Relaxed surfaces of CsAs4Rh4Pd6Zn4 (I4/mmm)

Miller indices refer to the conventional cell with roughly a = 4.0 Å, c = 40.6 Å. A slab's termination, or an adsorbate's site, needn't be the most stable one. Unless it was free, the lattice is the bulk crystal's, which may come from another functional.

A (001) slab (8 As, 2 Cs, 12 Pd, 8 Rh and 8 Zn atoms), relaxed in r2SCAN+rVV10:
38
Lattice="5.6605 0 0 0 5.6605 0 0 0 36.5965" pbc="T T F"
Cs 0 0 8.456
As 2.83 0 10.481
As 0 2.83 10.479
Rh 1.415 1.415 11.864
Rh 4.246 1.415 11.864
Rh 1.415 4.246 11.864
Rh 4.246 4.246 11.864
As 0 0 13.24
As 2.83 2.83 13.24
Pd 1.415 1.415 14.885
Pd 4.245 1.415 14.885
Pd 1.415 4.245 14.885
Pd 4.245 4.245 14.885
Zn 0 0 16.613
Zn 2.83 0 16.578
Zn 0 2.83 16.578
Zn 2.83 2.83 16.613
Pd 1.415 1.415 18.298
Pd 4.246 1.415 18.298
Pd 1.415 4.245 18.298
Pd 4.246 4.245 18.298
Zn 0 0 20.018
Zn 2.83 0 19.983
Zn 0 2.83 19.983
Zn 2.83 2.83 20.018
Pd 1.415 1.415 21.712
Pd 4.245 1.415 21.712
Pd 1.415 4.245 21.712
Pd 4.245 4.245 21.712
As 2.83 0 23.356
As 0 2.83 23.357
Rh 1.415 1.415 24.732
Rh 4.246 1.415 24.732
Rh 1.415 4.245 24.732
Rh 4.246 4.245 24.732
As 0 0 26.117
As 2.83 2.83 26.116
Cs 0 2.83 28.14
